Relaxed point defects in SbAsP2In4 (I-42m)

Each is one defect in a periodic cell, named by the atoms that it adds and removes. Nearby atoms may have rearranged, and its site needn't be the most stable one. Unless it was free, the lattice is the bulk crystal's, which may come from another functional.

One interstitial As atom (As7In24P12Sb6, charge +1), loosely relaxed in r2SCAN+rVV10:
49
Lattice="3.0447 -9.1341 -6.0929 3.0447 9.1341 -6.0929 9.1341 -3.0447 6.0929" pbc="T T T"
P 6.072 -3.104 -9.211
As 6.579 1.334 -8.214
In 4.597 -4.631 -7.764
In 7.517 -1.539 -7.788
In 4.078 0.962 -7.625
As 6.163 -6.011 -6.195
Sb 9.123 -3.061 -6.134
Sb 15.187 -3.016 -6.077
As 12.182 0 -6.088
Sb 3.068 3.015 -6.101
As 6.157 -0.036 -5.978
In 4.796 -7.563 -4.662
In 13.629 -4.672 -4.499
In 7.546 -4.614 -4.468
In 10.664 -1.435 -4.53
In 4.7 4.598 -4.5
In 4.545 -1.463 -4.405
In 7.611 1.494 -4.403
P 11.872 -3.306 -3.199
P 6.122 -9.2 -3.099
P 9.036 -6.19 -3.085
P 3.272 -5.753 -3.112
P 6.194 -2.927 -3.079
P 3.007 0.029 -3.025
P 9.203 0.027 -3.038
P 6.12 3.052 -3.039
In 4.538 1.578 -1.659
In 10.582 -10.575 -1.634
In 7.617 -7.733 -1.616
In 10.398 -4.652 -1.612
In 4.677 -4.3 -1.57
In 1.579 -1.561 -1.583
In 7.754 -1.528 -1.62
In 10.636 1.589 -1.626
In 7.705 4.496 -1.621
Sb 6.107 -6.076 0.004
Sb 12.166 -6.094 -0.018
As 3.063 -3.006 0.009
As 9.134 -3.042 0.003
Sb 6.093 -0.014 -0.024
As 9.147 3.015 -0.03
In 10.526 -7.625 1.627
In 7.699 -4.495 1.64
In 4.571 -1.626 1.633
In 10.569 -1.566 1.627
In 7.662 1.583 1.59
P 9.098 0.008 3.025
P 9.147 -6.048 3.075
P 6.124 -3.062 3.058

One interstitial As atom (As7In24P12Sb6, charge +3), loosely relaxed in r2SCAN+rVV10:
49
Lattice="3.0447 -9.1341 -6.0929 3.0447 9.1341 -6.0929 9.1341 -3.0447 6.0929" pbc="T T T"
P 6.095 2.969 -9.135
P 5.888 -2.915 -8.959
In 4.533 1.262 -7.946
In 4.558 -4.725 -7.663
In 7.575 -1.379 -7.706
As 6.105 -6.162 -6.155
Sb 9.096 -3.127 -6.176
Sb 3.055 -3.076 -6.064
Sb 9.103 3.028 -6.094
As 6.063 5.902 -6.066
As 6.141 0.166 -5.99
Sb 3.164 2.897 -5.999
As 6.072 2.849 -5.714
In 13.546 -4.717 -4.575
In 10.772 -1.585 -4.58
In 4.638 -7.611 -4.523
In 7.549 -4.721 -4.524
In 4.607 -1.428 -4.479
In 4.374 4.87 -4.268
In 7.985 1.195 -4.216
P 6.152 -3.03 -3.162
P 6.115 2.988 -3.226
P 6.09 -9.184 -3.106
P 9.082 -6.173 -3.066
P 12.073 -3.227 -3.126
P 2.995 -0.108 -3.021
P 12.19 2.982 -3.043
P 9.403 -0.266 -2.833
In 4.569 -4.458 -1.79
In 4.471 1.505 -1.718
In 7.746 4.513 -1.723
In 10.615 -10.607 -1.63
In 7.65 -7.771 -1.647
In 10.538 -4.649 -1.62
In 1.56 -1.685 -1.579
In 7.665 -1.71 -1.56
In 10.733 1.551 -1.542
Sb 6.05 -0.056 -0.069
As 9.06 2.921 -0.076
As 9.153 -9.156 -0.013
As 9.147 -3.155 0.004
Sb 12.151 6.026 -0.004
In 10.598 -7.724 1.637
In 4.492 -1.662 1.582
In 7.613 1.498 1.611
In 7.696 -4.541 1.67
In 10.545 -1.711 1.675
P 6.133 -3.032 3.005
P 9.133 -0.034 3.007

One interstitial As atom (As7In24P12Sb6, charge -1), loosely relaxed in r2SCAN+rVV10:
49
Lattice="3.0447 -9.1341 -6.0929 3.0447 9.1341 -6.0929 9.1341 -3.0447 6.0929" pbc="T T T"
As 5.563 2.227 -9.785
P 6.092 -3.137 -9.177
P 9.156 -0.047 -8.975
P 5.443 4.13 -8.457
In 4.631 -4.71 -7.731
In 7.543 -1.604 -7.706
In 4.563 1.006 -7.732
Sb 3.133 -2.934 -6.21
Sb 3.2 2.966 -6.223
As 6.121 -6.113 -6.084
Sb 9.229 -3.079 -6.086
Sb 3.127 9.03 -6.097
As 6.184 -0.102 -6.04
In 4.82 -7.72 -4.459
In 13.635 -4.696 -4.503
In 7.603 -4.647 -4.493
In 10.83 -1.433 -4.489
In 7.591 1.491 -4.502
In 4.698 4.614 -4.535
In 4.678 -1.456 -4.419
P 9.063 -6.223 -3.073
P 12 -3.266 -3.108
P 6.243 -2.978 -3.075
P 9.21 0.036 -3.103
P 6.115 3.026 -3.055
P 3.063 -0.019 -3.039
P 9.093 6.188 -2.934
In 10.421 -4.609 -1.664
In 1.609 -1.659 -1.654
In 10.707 1.569 -1.681
In 4.624 -4.257 -1.615
In 7.791 -1.516 -1.643
In 4.536 1.566 -1.619
In 7.726 4.435 -1.616
In 10.667 -10.591 -1.509
In 7.694 -7.732 -1.51
Sb 6.075 -6.021 -0.046
As 9.142 -3.036 -0.001
Sb 6.107 -0.035 0.001
As 9.186 2.942 -0.031
As 9.275 -9.028 0.093
As 3.125 -2.912 0.11
In 10.535 -7.211 1.58
In 7.505 -4.306 1.611
In 10.682 -1.563 1.562
In 7.702 1.542 1.618
In 4.512 -1.494 1.758
P 8.946 -5.844 2.998
P 9.151 -0.06 3.033

One interstitial As atom (As7In24P12Sb6, charge -3), loosely relaxed in r2SCAN+rVV10:
49
Lattice="3.0447 -9.1341 -6.0929 3.0447 9.1341 -6.0929 9.1341 -3.0447 6.0929" pbc="T T T"
P 6.106 -3.047 -9.15
P 8.856 0.059 -9.203
In 4.763 -4.643 -7.651
In 7.486 -1.419 -7.723
In 4.727 1.47 -7.718
Sb 9.238 -2.92 -6.153
Sb 3.098 3.065 -6.15
As 6.217 -6.096 -6.057
Sb 15.163 -3.023 -6.1
Sb 9.125 2.981 -6.109
As 6.037 -0.048 -6.031
As 12.19 0.013 -6.009
In 4.548 -7.446 -4.537
In 7.694 -4.53 -4.529
In 4.567 -1.557 -4.469
In 4.657 4.693 -4.52
In 13.637 -4.655 -4.449
In 10.865 -1.404 -4.356
In 7.516 1.417 -4.44
As 9.137 -9.133 -3.156
P 6.088 -3.107 -3.119
P 2.978 -0.089 -3.111
P 9.132 -0.025 -3.052
P 6.001 3.024 -3.11
P 9.059 5.841 -3.077
P 3.067 -6.025 -3.019
P 9.198 -5.833 -3.013
P 12.266 -3.067 -2.968
P 12.151 3.062 -3.011
In 4.417 1.529 -1.753
In 10.565 -10.643 -1.695
In 7.638 -7.66 -1.721
In 7.604 -1.593 -1.716
In 4.553 -4.492 -1.61
In 1.53 -1.562 -1.613
In 10.558 1.58 -1.627
In 7.615 4.375 -1.627
In 10.594 -4.374 -1.527
Sb 6.104 0.069 -0.209
As 3.073 -2.987 -0.051
Sb 12.116 -6.169 -0.002
As 9.066 -2.956 0.04
As 9.115 3 0.051
In 7.66 -4.562 1.605
In 10.663 -1.563 1.586
In 4.475 -1.522 1.632
In 10.517 -7.713 1.731
In 7.752 1.558 1.762
P 9.421 -0.045 3.121

One interstitial As atom (As7In24P12Sb6, charge +2, atomic moments summing to 0.5 μB), loosely relaxed in r2SCAN+rVV10:
49
Lattice="3.0447 -9.1341 -6.0929 3.0447 9.1341 -6.0929 9.1341 -3.0447 6.0929" pbc="T T T"
P 6.08 2.959 -9.181
P 5.941 -2.912 -9.001
In 4.534 1.276 -7.963
In 4.592 -4.697 -7.695
In 7.592 -1.361 -7.721
Sb 9.083 -3.124 -6.182
As 6.109 -6.135 -6.147
Sb 3.052 -3.081 -6.087
Sb 9.146 2.969 -6.065
As 6.079 6.054 -6.085
As 6.101 0.061 -5.957
Sb 3.118 2.932 -5.99
As 5.78 2.579 -5.532
In 13.59 -4.697 -4.579
In 10.766 -1.588 -4.592
In 4.64 -7.589 -4.538
In 7.528 -4.691 -4.491
In 4.606 -1.515 -4.42
In 4.474 4.926 -4.329
In 7.963 1.189 -4.223
P 6.089 2.951 -3.16
P 6.111 -9.137 -3.104
P 9.12 -6.148 -3.091
P 12.087 -3.222 -3.147
P 6.075 -3.128 -3.047
P 3.019 -0.077 -3.038
P 9.394 -0.285 -2.846
In 10.605 -10.607 -1.661
In 7.689 -7.719 -1.652
In 4.474 1.513 -1.679
In 7.735 4.51 -1.73
In 4.467 -4.592 -1.616
In 10.55 -4.619 -1.625
In 7.649 -1.732 -1.573
In 1.577 -1.634 -1.61
In 10.727 1.568 -1.603
Sb 6.098 -0.028 -0.065
As 9.105 2.953 -0.096
As 9.147 -9.17 -0.039
As 9.154 -3.141 0.007
Sb 12.158 6.055 -0.034
In 10.599 -7.737 1.598
In 7.702 -4.565 1.637
In 4.52 -1.595 1.58
In 7.663 1.538 1.589
In 10.552 -1.701 1.669
P 9.181 -6.142 3.029
P 6.128 -3.042 2.98
P 9.143 -0.02 3.003

One interstitial As atom (As7In24P12Sb6, charge -2, atomic moments summing to 0.5 μB), relaxed in r2SCAN+rVV10:
49
Lattice="3.0447 -9.1341 -6.0929 3.0447 9.1341 -6.0929 9.1341 -3.0447 6.0929" pbc="T T T"
P 6.091 -3.052 -9.162
P 8.871 0.023 -9.176
In 7.456 -1.439 -7.715
In 4.702 1.495 -7.743
In 4.779 -4.602 -7.599
Sb 9.191 -2.974 -6.168
Sb 9.121 2.963 -6.159
Sb 3.039 -3.026 -6.081
As 6.026 -0.024 -6.057
As 6.193 -6.054 -5.966
In 4.531 -7.495 -4.524
In 13.642 -4.633 -4.47
In 10.819 -1.41 -4.48
In 7.521 1.417 -4.466
In 4.621 4.63 -4.496
In 7.7 -4.518 -4.439
In 4.618 -1.497 -4.411
In 10.919 -7.474 -4.254
As 9.139 -9.134 -3.411
P 3.035 -6.018 -3.071
P 9.136 -0.034 -3.08
P 5.991 2.972 -3.087
P 12.143 3.018 -3.057
P 9.031 5.834 -3.062
P 9.247 -5.83 -2.956
P 6.126 -3.051 -3.044
P 12.247 -3.01 -3.036
P 3.016 -0.069 -3.023
In 10.557 -10.63 -1.772
In 7.678 -7.673 -1.777
In 4.542 -4.501 -1.642
In 1.518 -1.609 -1.63
In 7.685 -1.584 -1.616
In 4.389 1.584 -1.627
In 10.567 1.55 -1.646
In 7.59 4.341 -1.627
In 10.627 -4.302 -1.517
As 3.019 -3.068 -0.061
Sb 6.086 0.05 -0.138
As 9.16 -9.122 -0.038
Sb 12.193 -0.014 -0.045
As 9.139 3.004 0.017
As 9.097 -2.965 0.122
In 10.545 -7.677 1.611
In 7.619 -4.588 1.598
In 4.366 -1.642 1.661
In 10.685 -1.566 1.671
P 9.431 -0.013 3.184
Sb 9.07 -3.027 6.034

One interstitial P atom (As6In24P13Sb6, charge +1), relaxed in r2SCAN+rVV10:
49
Lattice="3.0447 -9.1341 -6.0929 3.0447 9.1341 -6.0929 9.1341 -3.0447 6.0929" pbc="T T T"
P 6.145 -3.002 -9.132
In 4.659 1.437 -7.759
In 4.709 -4.559 -7.704
In 7.582 -1.431 -7.693
Sb 9.149 -3.07 -6.098
Sb 3.097 -3.02 -6.074
As 6.072 -0.009 -6.095
Sb 9.077 3.036 -6.077
As 6.088 6.052 -6.073
As 6.089 -6.039 -6.045
Sb 3.084 3.069 -6.042
In 4.624 -7.536 -4.464
In 10.771 -1.466 -4.544
In 7.512 1.434 -4.469
In 10.394 -7.372 -4.356
In 13.694 -4.591 -4.439
In 7.49 -4.527 -4.416
In 4.694 -1.478 -4.406
In 4.674 4.641 -4.399
P 12.181 -3.031 -3.063
P 9.205 0.035 -3.117
P 9.11 6.047 -3.058
P 6.088 -9.116 -3.047
P 3.053 -6.057 -3.043
P 6.089 3 -3.015
P 8.998 -5.94 -2.887
P 6.164 -2.939 -2.926
P 3.156 -0.066 -2.907
In 10.613 -10.576 -1.768
In 10.697 1.664 -1.821
In 7.624 -7.684 -1.566
In 4.534 -4.463 -1.633
In 10.647 -4.462 -1.578
In 1.595 -1.601 -1.555
In 7.673 4.446 -1.622
In 7.836 -1.429 -1.519
In 4.516 1.625 -1.526
As 9.185 -9.14 -0.07
Sb 12.167 -12.126 -0.04
As 9.158 -3.058 0.032
Sb 6.062 -0.012 0.071
As 9.187 3 0.109
P 9.817 0.733 0.817
In 10.627 -7.692 1.566
In 7.639 -4.504 1.582
In 4.453 -1.621 1.649
In 10.744 -1.839 1.684
P 9.226 -6.009 2.946
P 9.248 0.156 2.931

One interstitial P atom (As6In24P13Sb6, charge +3), loosely relaxed in r2SCAN+rVV10:
49
Lattice="3.0447 -9.1341 -6.0929 3.0447 9.1341 -6.0929 9.1341 -3.0447 6.0929" pbc="T T T"
P 6.116 -2.958 -9.199
P 6.023 3.046 -9.161
In 4.714 -4.561 -7.822
In 7.556 -1.39 -7.752
In 4.582 1.453 -7.737
As 6.034 -6.149 -6.174
Sb 9.088 -3.024 -6.125
As 6.1 0.06 -6.124
As 6.085 6.021 -6.079
In 7.48 -4.648 -4.579
In 4.711 -1.533 -4.591
In 10.727 -1.438 -4.571
In 4.56 -7.55 -4.49
In 13.621 -4.614 -4.535
In 7.56 1.494 -4.486
In 4.629 4.635 -4.413
In 10.532 -7.229 -4.291
P 6.086 -9.087 -3.107
P 6.009 -3.164 -3.126
P 12.176 -2.995 -3.13
P 9.139 -0.012 -3.091
P 6.1 3.033 -3.044
P 9.057 6.06 -3.029
P 8.966 -5.894 -2.889
P 3.358 -0.265 -2.783
In 7.595 -1.685 -1.879
In 10.577 1.662 -1.755
In 10.551 -10.616 -1.733
In 7.611 -7.69 -1.598
In 4.447 -4.57 -1.63
In 10.633 -4.334 -1.636
In 1.549 -1.682 -1.551
In 7.634 4.485 -1.587
In 4.681 1.59 -1.517
As 9.163 -9.121 -0.088
Sb 12.137 -6.097 -0.092
Sb 6.113 -6.037 0.005
Sb 12.081 0.039 0.023
As 9.103 2.976 0.009
Sb 6.287 -0.103 0.118
As 9.186 -2.776 0.156
P 9.13 -0.305 0.522
In 10.575 -7.677 1.573
In 7.637 -4.407 1.643
In 4.453 -1.628 1.643
In 11.113 -1.842 1.912
P 9.16 -0.036 2.817
P 9.148 -6.039 2.961
Sb 9.102 -3.02 6.009

One interstitial P atom (As6In24P13Sb6, charge -1), loosely relaxed in r2SCAN+rVV10:
49
Lattice="3.0447 -9.1341 -6.0929 3.0447 9.1341 -6.0929 9.1341 -3.0447 6.0929" pbc="T T T"
P 5.592 2.262 -9.706
P 6.095 -3.142 -9.185
P 9.141 -0.03 -8.98
P 5.494 4.064 -8.475
In 4.58 1 -7.788
In 4.633 -4.705 -7.73
In 7.548 -1.607 -7.708
Sb 3.128 -2.945 -6.199
Sb 3.215 2.95 -6.247
As 6.089 -6.119 -6.059
Sb 9.224 -3.092 -6.088
As 6.174 -0.1 -6.057
Sb 3.107 9.044 -6.09
In 7.59 -4.652 -4.487
In 13.633 -4.712 -4.515
In 10.828 -1.444 -4.495
In 7.581 1.484 -4.505
In 4.694 4.602 -4.548
In 4.745 -7.7 -4.427
In 4.673 -1.448 -4.424
P 9.065 -6.215 -3.066
P 12 -3.279 -3.123
P 6.243 -2.965 -3.075
P 9.213 0.036 -3.11
P 6.108 3.021 -3.054
P 3.062 -0.004 -3.042
P 9.09 6.19 -2.941
In 10.428 -4.605 -1.652
In 10.715 1.563 -1.686
In 4.636 -4.233 -1.593
In 1.601 -1.624 -1.648
In 7.792 -1.507 -1.644
In 4.52 1.575 -1.603
In 7.726 4.432 -1.624
In 10.659 -10.582 -1.514
In 7.69 -7.726 -1.507
Sb 6.075 -6.017 -0.034
As 9.139 -3.029 -0.001
Sb 6.103 -0.031 0.001
As 9.182 2.93 -0.041
As 9.268 -9.03 0.096
As 3.109 -2.901 0.105
In 10.55 -7.25 1.597
In 7.521 -4.31 1.621
In 10.686 -1.551 1.551
In 7.697 1.544 1.62
In 4.501 -1.484 1.755
P 8.969 -5.853 3.004
P 9.153 -0.056 3.03

One interstitial P atom (As6In24P13Sb6, charge -3), loosely relaxed in r2SCAN+rVV10:
49
Lattice="3.0447 -9.1341 -6.0929 3.0447 9.1341 -6.0929 9.1341 -3.0447 6.0929" pbc="T T T"
P 6.108 -3.041 -9.156
P 8.865 0.068 -9.206
In 4.759 -4.64 -7.665
In 7.492 -1.414 -7.73
In 4.723 1.475 -7.717
Sb 9.226 -2.936 -6.157
As 6.206 -6.104 -6.071
Sb 15.135 -3.007 -6.12
Sb 9.158 2.965 -6.137
Sb 3.096 3.068 -6.144
As 6.044 -0.042 -6.033
As 12.188 0.018 -5.979
In 4.537 -7.455 -4.545
In 13.628 -4.657 -4.465
In 7.678 -4.547 -4.532
In 4.567 -1.553 -4.475
In 7.536 1.433 -4.458
In 4.667 4.701 -4.526
In 10.841 -1.421 -4.364
P 9.132 -9.148 -3.14
P 6.087 -3.104 -3.12
P 2.978 -0.082 -3.115
P 6.017 3.032 -3.115
P 9.07 5.84 -3.071
P 3.075 -6.022 -3.013
P 9.193 -5.846 -3.017
P 12.262 -3.062 -2.971
P 9.137 -0.017 -3.05
P 12.159 3.07 -2.998
In 4.431 1.533 -1.765
In 10.527 -10.602 -1.712
In 7.683 -7.7 -1.748
In 7.608 -1.59 -1.721
In 4.558 -4.488 -1.593
In 1.541 -1.553 -1.594
In 10.555 1.593 -1.613
In 7.632 4.368 -1.618
In 10.594 -4.382 -1.534
Sb 6.096 0.06 -0.211
Sb 12.119 -6.17 -0.006
As 3.099 -2.963 -0.027
As 9.066 -2.962 0.034
As 9.087 2.971 0.078
In 7.659 -4.57 1.603
In 10.65 -1.561 1.586
In 10.525 -7.702 1.742
In 4.518 -1.493 1.672
In 7.69 1.508 1.781
P 9.402 -0.041 3.118

One interstitial P atom (As6In24P13Sb6, charge +2, atomic moments summing to 0.5 μB), relaxed in r2SCAN+rVV10:
49
Lattice="3.0447 -9.1341 -6.0929 3.0447 9.1341 -6.0929 9.1341 -3.0447 6.0929" pbc="T T T"
P 6.131 -2.987 -9.208
In 4.669 -4.576 -7.853
In 7.561 -1.41 -7.754
In 4.659 1.494 -7.752
As 6.064 -6.114 -6.208
Sb 9.116 -3.011 -6.126
As 6.104 0.031 -6.137
Sb 3.086 3.057 -6.081
In 7.501 -4.629 -4.584
In 4.677 -1.526 -4.603
In 4.633 -7.527 -4.512
In 13.668 -4.568 -4.502
In 10.741 -1.431 -4.546
In 7.566 1.467 -4.508
In 4.682 4.642 -4.459
In 10.593 -7.176 -4.356
P 6.103 -9.092 -3.095
P 3.045 -6.074 -3.102
P 6.006 -3.148 -3.15
P 12.205 -2.971 -3.1
P 9.127 -0.02 -3.097
P 6.138 3.043 -3.066
P 12.146 3.002 -3.024
P 9.095 6.068 -3.034
P 8.994 -5.896 -2.922
P 3.284 -0.223 -2.866
In 7.589 -1.682 -1.88
In 10.554 -10.615 -1.68
In 7.641 -7.675 -1.609
In 4.469 -4.545 -1.629
In 10.62 -4.318 -1.633
In 1.549 -1.677 -1.578
In 10.518 1.528 -1.579
In 4.635 1.609 -1.614
In 7.652 4.515 -1.608
As 9.161 -9.109 -0.06
Sb 12.116 -6.1 -0.105
Sb 6.109 -6.053 -0.002
As 3.079 -3.06 0.002
As 9.137 3.1 0.005
Sb 6.216 -0.046 0.111
As 9.114 -2.871 0.176
P 8.751 -0.512 0.662
In 10.57 -7.662 1.608
In 7.651 -4.506 1.696
In 4.484 -1.619 1.658
In 11.051 -1.762 1.813
P 9.084 -0.071 2.862
Sb 9.15 -3.005 6.029

One interstitial P atom (As6In24P13Sb6, charge -2, atomic moments summing to 0.5 μB), loosely relaxed in r2SCAN+rVV10:
49
Lattice="3.0447 -9.1341 -6.0929 3.0447 9.1341 -6.0929 9.1341 -3.0447 6.0929" pbc="T T T"
P 6.093 -3.042 -9.164
P 8.878 0.022 -9.178
In 7.457 -1.433 -7.71
In 4.698 1.493 -7.739
In 4.779 -4.596 -7.604
Sb 9.184 -2.977 -6.165
Sb 3.04 -3.029 -6.075
As 6.028 -0.02 -6.051
As 6.189 -6.061 -5.978
In 4.525 -7.512 -4.542
In 13.638 -4.63 -4.483
In 10.808 -1.415 -4.475
In 7.539 1.432 -4.482
In 4.629 4.641 -4.502
In 7.683 -4.523 -4.442
In 4.615 -1.491 -4.404
In 10.881 -7.496 -4.232
P 9.141 -9.14 -3.457
P 3.042 -6.028 -3.068
P 9.135 -0.029 -3.074
P 6.008 2.985 -3.093
P 9.04 5.831 -3.055
P 9.242 -5.834 -2.96
P 6.121 -3.05 -3.038
P 12.241 -3.013 -3.033
P 3.016 -0.06 -3.017
P 12.151 3.019 -3.049
In 10.516 -10.58 -1.817
In 7.727 -7.718 -1.831
In 4.545 -4.511 -1.625
In 1.518 -1.598 -1.608
In 7.676 -1.573 -1.611
In 4.414 1.588 -1.632
In 10.566 1.557 -1.637
In 7.599 4.342 -1.612
In 10.626 -4.312 -1.511
Sb 6.114 -6.199 -0.096
Sb 6.075 0.041 -0.102
As 9.154 -9.124 -0.03
As 3.04 -3.048 -0.047
Sb 12.196 -0.01 -0.039
As 9.121 2.983 0.036
As 9.093 -2.966 0.118
In 10.547 -7.684 1.619
In 7.618 -4.599 1.593
In 4.388 -1.638 1.711
In 10.677 -1.566 1.668
P 9.421 -0.003 3.178
Sb 9.033 -3.003 6.008

In in place of one Sb atom (As6In25P12Sb5, charge +2), relaxed in r2SCAN+rVV10:
48
Lattice="3.0447 -9.1341 -6.0929 3.0447 9.1341 -6.0929 9.1341 -3.0447 6.0929" pbc="T T T"
P 9.14 -0.11 -9.097
P 5.988 3.022 -9.089
P 6.136 -3.116 -8.99
In 4.581 -4.713 -7.668
In 7.582 -1.509 -7.586
In 4.576 1.456 -7.61
Sb 9.093 2.981 -6.175
As 5.905 -6.31 -6.062
As 12.233 -0.21 -6.13
As 6.094 0.002 -6.07
Sb 3.053 3.129 -6.06
Sb 9.074 -3.169 -5.986
In 4.631 -1.499 -4.516
In 7.397 -4.777 -4.446
In 10.69 -1.531 -4.431
In 7.538 1.46 -4.444
In 4.658 4.667 -4.422
In 4.534 -7.668 -4.226
In 13.728 -4.594 -4.136
P 9.117 -6.145 -3.087
P 6.044 -3.076 -3.055
P 3.061 0.039 -3.136
P 9.154 0.013 -3.053
P 6.111 3.076 -3.022
P 12.132 -3.045 -2.935
In 1.585 -1.625 -1.936
In 7.733 -7.77 -1.653
In 7.675 -1.599 -1.683
In 10.508 -4.56 -1.606
In 4.427 -4.477 -1.643
In 4.489 1.592 -1.643
In 10.615 1.608 -1.644
In 7.677 4.572 -1.62
Sb 6.179 0.083 -0.066
In 12.032 6.029 -0.099
Sb 12.141 -6.122 -0.015
As 9.103 -3.04 -0.032
As 2.923 -2.932 -0.047
As 9.356 3.279 -0.042
In 10.576 -7.767 1.545
In 7.613 -4.527 1.506
In 10.593 -1.577 1.532
In 4.508 -1.5 1.494
In 7.779 1.751 1.514
P 9.083 -6.133 2.9
P 6.005 -3.064 2.89
P 9.156 0.057 2.916
In 7.524 -1.452 4.12

In in place of one Sb atom (As6In25P12Sb5, charge +4), relaxed in r2SCAN+rVV10:
48
Lattice="3.0447 -9.1341 -6.0929 3.0447 9.1341 -6.0929 9.1341 -3.0447 6.0929" pbc="T T T"
P 6.151 -3.071 -9.073
P 9.145 -0.037 -9.093
P 6.05 3.045 -9.09
In 4.641 1.437 -7.66
In 4.62 -4.616 -7.643
In 7.54 -1.435 -7.643
As 6.041 -6.168 -6.115
Sb 9.068 -3.096 -6.076
As 6.087 0.006 -6.066
Sb 3.064 3.048 -6.085
Sb 9.12 3.024 -6.095
As 12.172 -0.037 -6.024
As 6.09 6.117 -6.022
In 4.651 -1.461 -4.465
In 10.66 -1.526 -4.481
In 7.547 1.447 -4.466
In 4.624 4.607 -4.453
In 7.477 -4.679 -4.449
In 4.791 -7.386 -4.229
In 13.433 -4.867 -4.108
P 9.13 -6.079 -3.053
P 9.136 -0.017 -3.09
P 3.066 0.065 -3.068
P 6.1 3.043 -3.069
P 6.072 -3.053 -3.046
P 12.169 -3.006 -3.018
In 10.474 -10.295 -1.811
In 1.847 -1.7 -1.786
In 7.7 -1.61 -1.681
In 10.621 1.478 -1.666
In 7.588 4.55 -1.659
In 7.71 -7.668 -1.609
In 4.512 -4.478 -1.599
In 10.561 -4.5 -1.614
In 4.545 1.599 -1.626
In 11.131 5.071 -1.018
Sb 6.174 0.028 -0.057
As 9.202 3.103 -0.101
Sb 12.163 -6.05 0.01
As 9.148 -3.009 -0.032
In 7.695 -4.486 1.514
In 10.635 -7.682 1.602
In 10.594 -1.589 1.581
In 4.543 -1.483 1.573
In 7.659 1.63 1.629
P 6.141 -3.037 3.048
P 9.21 0.06 2.997
P 9.122 -6.04 3.06

In in place of one Sb atom (As6In25P12Sb5, charge -2), relaxed in r2SCAN+rVV10:
48
Lattice="3.0447 -9.1341 -6.0929 3.0447 9.1341 -6.0929 9.1341 -3.0447 6.0929" pbc="T T T"
P 6.063 -3.088 -9.146
In 7.549 -1.484 -7.77
In 4.617 1.456 -7.759
In 4.635 -4.682 -7.728
As 6.086 -6.114 -6.079
Sb 9.134 -3.043 -6.106
As 6.091 -0.015 -6.147
Sb 9.121 3.041 -6.107
As 6.061 6.07 -6.135
In 4.556 -7.643 -4.53
In 7.546 -4.644 -4.496
In 13.682 -4.592 -4.539
In 4.633 -1.464 -4.515
In 10.73 -1.462 -4.476
In 7.527 1.44 -4.492
In 4.613 4.624 -4.495
P 6.102 -9.135 -3.051
P 3.058 -6.088 -3.055
P 9.122 -6.102 -3.054
P 6.084 -3.053 -3.07
P 3.057 -0.031 -3.09
P 9.116 -0.016 -3.059
P 6.071 3.029 -3.068
P 12.177 3.011 -3.077
P 9.094 6.09 -3.07
P 12.146 -3.075 -3.046
In 10.626 -10.664 -1.583
In 7.666 -7.694 -1.622
In 4.481 -4.502 -1.631
In 10.571 -4.509 -1.617
In 7.655 -1.595 -1.624
In 1.51 -1.534 -1.599
In 4.471 1.576 -1.644
In 10.569 1.599 -1.636
In 7.673 4.487 -1.645
As 9.116 -9.142 -0.029
Sb 12.166 -6.123 -0.016
As 9.101 -3.063 0.009
Sb 6.041 -0.029 -0.008
Sb 12.152 -0.02 -0.023
As 9.101 3.028 -0.008
In 12.158 6.073 -0.027
In 10.568 -7.722 1.618
In 7.646 -4.524 1.65
In 4.444 -1.634 1.612
In 10.571 -1.597 1.632
In 7.653 1.569 1.592
P 9.098 0.005 3.02

In in place of one Sb atom (As6In25P12Sb5, charge +3, atomic moments summing to 0.5 μB), loosely relaxed in r2SCAN+rVV10:
48
Lattice="3.0447 -9.1341 -6.0929 3.0447 9.1341 -6.0929 9.1341 -3.0447 6.0929" pbc="T T T"
P 9.12 -0.061 -9.133
P 6.011 3.019 -9.119
P 6.151 -3.12 -8.998
In 4.588 -4.672 -7.649
In 7.57 -1.46 -7.624
In 4.625 1.442 -7.627
As 6.039 -6.191 -6.113
Sb 9.117 -3.102 -6.055
As 12.216 -0.115 -6.091
As 6.111 0.009 -6.063
Sb 9.121 3.014 -6.118
Sb 3.05 3.082 -6.089
As 6.016 6.15 -6.103
In 7.497 -4.684 -4.454
In 4.667 -1.485 -4.501
In 10.695 -1.511 -4.452
In 4.62 4.633 -4.452
In 7.557 1.458 -4.445
In 4.766 -7.402 -4.233
In 13.584 -4.724 -4.045
P 9.127 -6.112 -3.065
P 6.064 -3.073 -3.05
P 9.142 -0.013 -3.066
P 3.068 0.054 -3.119
P 12.126 3.041 -3.101
P 6.1 3.061 -3.067
P 12.12 -3.018 -2.929
In 10.487 -10.436 -1.932
In 1.77 -1.715 -1.932
In 7.68 -1.619 -1.669
In 10.589 1.54 -1.653
In 4.534 1.58 -1.654
In 7.64 4.536 -1.658
In 7.708 -7.716 -1.629
In 4.473 -4.497 -1.626
In 10.515 -4.537 -1.582
In 11.466 5.389 -0.45
Sb 6.173 0.054 -0.06
As 9.273 3.196 -0.083
Sb 12.157 -6.086 0.006
As 9.102 -3.038 -0.009
In 10.584 -1.583 1.548
In 4.508 -1.498 1.514
In 10.587 -7.703 1.577
In 7.638 -4.484 1.573
In 7.718 1.703 1.559
P 6.02 -3.031 2.952
P 9.177 0.055 2.952
